Relaxed crystal structures

ZnGaSe2 (P4/nmm), relaxed in r2SCAN+rVV10:
{"group": "P4/nmm", "origin": 2, "cell": {"a": 3.874, "c": 11.84}, "sites": [["Zn", "2a", 0.75, 0.25, 0], ["Ga", "2c", 0.25, 0.25, 0.4052], ["Se", "2c", 0.25, 0.25, 0.1307], ["Se", "2c", 0.25, 0.25, 0.6243]]}

ZnGaSe2 (Pnnm), relaxed in r2SCAN+rVV10:
{"group": "Pnnm", "cell": {"a": 5.821, "b": 17.083, "c": 3.879}, "sites": [["Ga", "4g", 0.081, 0.0663, 0], ["Se", "4g", 0.8261, 0.416, 0], ["Se", "4g", 0.8286, 0.1858, 0], ["Zn", "4g", 0.0728, 0.3024, 0]]}

ZnGaSe2 (P-3m1), relaxed in r2SCAN+rVV10:
{"group": "P-3m1", "cell": {"a": 3.956, "c": 14.464}, "sites": [["Ga", "2c", 0, 0, 0.084], ["Se", "2d", "1/3", "2/3", 0.1567], ["Zn", "2d", "1/3", "2/3", 0.356], ["Se", "2d", "2/3", "1/3", 0.3869]]}

ZnGaSe2 (Cmc21), relaxed in r2SCAN+rVV10:
{"group": "Cmc2_1", "cell": {"a": 3.858, "b": 150.951, "c": 6.522}, "sites": [["Zn", "4a", 0, 0.0078, 0.0109], ["Se", "4a", 0, 0.0074, 0.3837], ["Zn", "4a", 0, 0.5154, 0.5109], ["Se", "4a", 0, 0.5158, 0.8837], ["Zn", "4a", 0, 0.531, 0.0109], ["Se", "4a", 0, 0.5306, 0.3837], ["Zn", "4a", 0, 0.0386, 0.5109], ["Se", "4a", 0, 0.039, 0.8837], ["Zn", "4a", 0, 0.0541, 0.0108], ["Se", "4a", 0, 0.0538, 0.3837], ["Zn", "4a", 0, 0.5618, 0.5112], ["Se", "4a", 0, 0.5621, 0.8838], ["Zn", "4a", 0, 0.5774, 0.0096], ["Se", "4a", 0, 0.577, 0.3831], ["Zn", "4a", 0, 0.085, 0.5117], ["Se", "4a", 0, 0.0854, 0.8847], ["Zn", "4a", 0, 0.1008, 0], ["Se", "4a", 0, 0.1004, 0.3832], ["Zn", "4a", 0, 0.6052, 0.5665], ["Se", "4a", 0, 0.6094, 0.9078], ["Se", "4a", 0, 0.1293, 0.0013], ["Se", "4a", 0, 0.629, 0.4992], ["Ga", "4a", 0, 0.1366, 0.3368], ["Ga", "4a", 0, 0.6366, 0.8354], ["Ga", "4a", 0, 0.1528, 0.3379], ["Ga", "4a", 0, 0.6527, 0.8332], ["Se", "4a", 0, 0.1601, 0.0003], ["Se", "4a", 0, 0.6604, 0.4996], ["Se", "4a", 0, 0.1818, 0.3421], ["Se", "4a", 0, 0.6818, 0.8423], ["Ga", "4a", 0, 0.1893, 0.6779], ["Ga", "4a", 0, 0.6893, 0.1778], ["Ga", "4a", 0, 0.2054, 0.6779], ["Ga", "4a", 0, 0.7054, 0.1778], ["Se", "4a", 0, 0.2129, 0.3423], ["Se", "4a", 0, 0.7129, 0.8422], ["Se", "4a", 0, 0.2345, 0.6844], ["Se", "4a", 0, 0.7345, 0.1844], ["Ga", "4a", 0, 0.2419, 0.0201], ["Ga", "4a", 0, 0.7419, 0.5201]]}

ZnGaSe2 (Pm), relaxed in r2SCAN+rVV10:
{"group": "Pm", "cell": {"a": 6.726, "b": 3.875, "c": 14.57, "beta": 90.23}, "sites": [["Se", "1a", 0, 0, 0], ["Se", "1b", 0.5001, 0.5, 0.0033], ["Ga", "1a", 0.3294, 0, 0.0738], ["Ga", "1b", 0.8393, 0.5, 0.0816], ["Ga", "1a", 0.3395, 0, 0.2431], ["Zn", "1b", 0.8302, 0.5, 0.2439], ["Se", "1a", 0.6674, 0, 0.3183], ["Se", "1b", 0.1686, 0.5, 0.3182], ["Zn", "1a", 0.6617, 0, 0.4849], ["Zn", "1b", 0.1753, 0.5, 0.4869], ["Se", "1a", 0.0007, 0, 0.5452], ["Se", "1b", 0.5041, 0.5, 0.5472], ["Ga", "1a", 0.0109, 0, 0.7159], ["Zn", "1b", 0.4952, 0.5, 0.7156], ["Se", "1a", 0.3347, 0, 0.7802], ["Se", "1b", 0.8379, 0.5, 0.7755]]}

ZnGaSe2 (Pm), relaxed in r2SCAN+rVV10:
{"group": "Pm", "cell": {"a": 6.716, "b": 3.876, "c": 72.553, "beta": 90.03}, "sites": [["Se", "1a", 0, 0, 0], ["Se", "1b", 0.4995, 0.5, 0.0006], ["Ga", "1a", 0.3291, 0, 0.0148], ["Ga", "1b", 0.8379, 0.5, 0.0163], ["Ga", "1a", 0.3382, 0, 0.0488], ["Zn", "1b", 0.8283, 0.5, 0.049], ["Se", "1a", 0.6647, 0, 0.064], ["Se", "1b", 0.1675, 0.5, 0.0638], ["Zn", "1a", 0.6616, 0, 0.0974], ["Zn", "1b", 0.169, 0.5, 0.0976], ["Se", "1a", -0.0021, 0, 0.1093], ["Se", "1b", 0.4996, 0.5, 0.1101], ["Zn", "1a", -0.0011, 0, 0.1429], ["Zn", "1b", 0.4989, 0.5, 0.1436], ["Se", "1a", 0.331, 0, 0.1556], ["Se", "1b", 0.8334, 0.5, 0.1554], ["Zn", "1a", 0.3319, 0, 0.1891], ["Zn", "1b", 0.8329, 0.5, 0.1889], ["Se", "1a", 0.6659, 0, 0.2011], ["Se", "1b", 0.1656, 0.5, 0.2013], ["Zn", "1a", 0.6659, 0, 0.2347], ["Zn", "1b", 0.1659, 0.5, 0.2348], ["Se", "1a", -0.001, 0, 0.247], ["Se", "1b", 0.4994, 0.5, 0.2469], ["Zn", "1a", -0.0006, 0, 0.2805], ["Zn", "1b", 0.4994, 0.5, 0.2805], ["Se", "1a", 0.3327, 0, 0.2927], ["Se", "1b", 0.8327, 0.5, 0.2927], ["Zn", "1a", 0.3328, 0, 0.3262], ["Zn", "1b", 0.833, 0.5, 0.3262], ["Se", "1a", 0.6664, 0, 0.3384], ["Se", "1b", 0.1661, 0.5, 0.3384], ["Zn", "1a", 0.6668, 0, 0.3719], ["Zn", "1b", 0.166, 0.5, 0.372], ["Se", "1a", -0.0004, 0, 0.3843], ["Se", "1b", 0.4999, 0.5, 0.384], ["Zn", "1a", -0.0001, 0, 0.4178], ["Zn", "1b", 0.4998, 0.5, 0.4175], ["Se", "1a", 0.3343, 0, 0.4298], ["Se", "1b", 0.8322, 0.5, 0.43], ["Zn", "1a", 0.33, 0, 0.4633], ["Zn", "1b", 0.8368, 0.5, 0.4635], ["Se", "1a", 0.6659, 0, 0.4757], ["Se", "1b", 0.1678, 0.5, 0.4755], ["Ga", "1a", 0.674, 0, 0.5098], ["Zn", "1b", 0.1588, 0.5, 0.5093], ["Se", "1a", -0.001, 0, 0.5225], ["Se", "1b", 0.5001, 0.5, 0.5217], ["Se", "1a", 0.332, 0, 0.566], ["Se", "1b", 0.8315, 0.5, 0.5661], ["Ga", "1a", 0.6652, 0, 0.5813], ["Ga", "1b", 0.165, 0.5, 0.5812], ["Ga", "1a", 0.665, 0, 0.6148], ["Ga", "1b", 0.1655, 0.5, 0.6148], ["Se", "1a", 0.3318, 0, 0.63], ["Se", "1b", 0.8323, 0.5, 0.6299], ["Se", "1a", 0.6654, 0, 0.6743], ["Se", "1b", 0.1654, 0.5, 0.6743], ["Ga", "1a", -0.0013, 0, 0.6895], ["Ga", "1b", 0.4988, 0.5, 0.6895], ["Ga", "1a", -0.0011, 0, 0.7231], ["Ga", "1b", 0.4989, 0.5, 0.7231], ["Se", "1a", 0.6657, 0, 0.7383], ["Se", "1b", 0.1657, 0.5, 0.7383], ["Se", "1a", -0.001, 0, 0.7826], ["Se", "1b", 0.499, 0.5, 0.7826], ["Ga", "1a", 0.3324, 0, 0.7978], ["Ga", "1b", 0.8324, 0.5, 0.7978], ["Ga", "1a", 0.3326, 0, 0.8314], ["Ga", "1b", 0.8326, 0.5, 0.8314], ["Se", "1a", -0.0007, 0, 0.8466], ["Se", "1b", 0.4994, 0.5, 0.8466], ["Se", "1a", 0.3326, 0, 0.8916], ["Se", "1b", 0.8329, 0.5, 0.8916], ["Ga", "1a", -0.0004, 0, 0.9068], ["Ga", "1b", 0.4995, 0.5, 0.9067], ["Ga", "1a", -0.0003, 0, 0.9404], ["Ga", "1b", 0.4997, 0.5, 0.9403], ["Se", "1a", 0.3334, 0, 0.9555], ["Se", "1b", 0.8328, 0.5, 0.9555]]}

ZnGaSe2 (I-42m), relaxed in r2SCAN+rVV10:
{"group": "I-42m", "cell": {"a": 6.256, "c": 10.127}, "sites": [["Ga", "2a", 0, 0, 0], ["Ga", "2b", 0, 0, 0.5], ["Zn", "4d", 0, 0.5, 0.25], ["Se", "8i", 0.2197, 0.2197, 0.1377]]}

ZnGaSe2 (P-3m1), relaxed in r2SCAN+rVV10:
{"group": "P-3m1", "cell": {"a": 3.892, "c": 13.643}, "sites": [["Ga", "1a", 0, 0, 0], ["Ga", "1b", 0, 0, 0.5], ["Se", "2d", "1/3", "2/3", 0.0992], ["Zn", "2d", "1/3", "2/3", 0.2769], ["Se", "2d", "2/3", "1/3", 0.3483]]}

ZnGaSe2 (Pm), relaxed in r2SCAN+rVV10:
{"group": "Pm", "cell": {"a": 8.368, "b": 3.938, "c": 6.477, "beta": 110.82}, "sites": [["Ga", "1a", 0.154, 0, 0], ["Ga", "1a", 0.8617, 0, -0.0132], ["Se", "1a", 0.3826, 0, 0.3483], ["Se", "1a", 0.7871, 0, 0.3053], ["Zn", "1b", 0.3863, 0.5, 0.5596], ["Zn", "1b", 0.8929, 0.5, 0.5196], ["Se", "1b", 0.1969, 0.5, 0.7829], ["Se", "1b", 0.7137, 0.5, 0.769]]}

ZnGaSe2 (Cmc21), no spin, relaxed in r2SCAN+rVV10:
{"group": "Cmc2_1", "cell": {"a": 3.859, "b": 91.138, "c": 6.522}, "sites": [["Zn", "4a", 0, 0.0128, 0.0109], ["Se", "4a", 0, 0.0123, 0.3838], ["Zn", "4a", 0, 0.5256, 0.5113], ["Se", "4a", 0, 0.5261, 0.8839], ["Zn", "4a", 0, 0.5513, 0.0096], ["Se", "4a", 0, 0.5508, 0.3832], ["Zn", "4a", 0, 0.0639, 0.5118], ["Se", "4a", 0, 0.0645, 0.8848], ["Zn", "4a", 0, 0.0901, 0.0001], ["Se", "4a", 0, 0.0894, 0.3833], ["Zn", "4a", 0, 0.5973, 0.5665], ["Se", "4a", 0, 0.6043, 0.9078], ["Se", "4a", 0, 0.1373, 0.0011], ["Se", "4a", 0, 0.6367, 0.499], ["Ga", "4a", 0, 0.1494, 0.3366], ["Ga", "4a", 0, 0.6494, 0.8353], ["Ga", "4a", 0, 0.1762, 0.3377], ["Ga", "4a", 0, 0.6761, 0.833], ["Se", "4a", 0, 0.1883, 0.0001], ["Se", "4a", 0, 0.6887, 0.4993], ["Se", "4a", 0, 0.2243, 0.3421], ["Se", "4a", 0, 0.7242, 0.8424], ["Ga", "4a", 0, 0.2366, 0.6779], ["Ga", "4a", 0, 0.7367, 0.1779]]}

ZnGaSe2 (Pmn21), relaxed in r2SCAN+rVV10:
{"group": "Pmn2_1", "cell": {"a": 3.869, "b": 49.965, "c": 5.841}, "sites": [["Zn", "2a", 0, 0.0199, 0.0005], ["Zn", "2a", 0, 0.0992, 0.0008], ["Zn", "2a", 0, 0.1788, 0.0005], ["Zn", "2a", 0, 0.7828, 0.0081], ["Zn", "2a", 0, 0.862, 0], ["Zn", "2a", 0, 0.9408, 1.0003], ["Ga", "2a", 0, 0.2601, 0.0028], ["Ga", "2a", 0, 0.3059, 0.1599], ["Ga", "2a", 0, 0.4389, 0.5281], ["Ga", "2a", 0, 0.4841, 0.3753], ["Ga", "2a", 0, 0.6141, 0.0037], ["Ga", "2a", 0, 0.6593, 0.1545], ["Se", "2a", 0, 0.0595, 0.2465], ["Se", "2a", 0, 0.1389, 0.2463], ["Se", "2a", 0, 0.2187, 0.2486], ["Se", "2a", 0, 0.3117, 0.5769], ["Se", "2a", 0, 0.3991, 0.2644], ["Se", "2a", 0, 0.4864, 0.9547], ["Se", "2a", 0, 0.5745, 0.2662], ["Se", "2a", 0, 0.6646, 0.5753], ["Se", "2a", 0, 0.7438, 0.2496], ["Se", "2a", 0, 0.8226, 0.2472], ["Se", "2a", 0, 0.9013, 0.247], ["Se", "2a", 0, 0.9803, 0.2467]]}
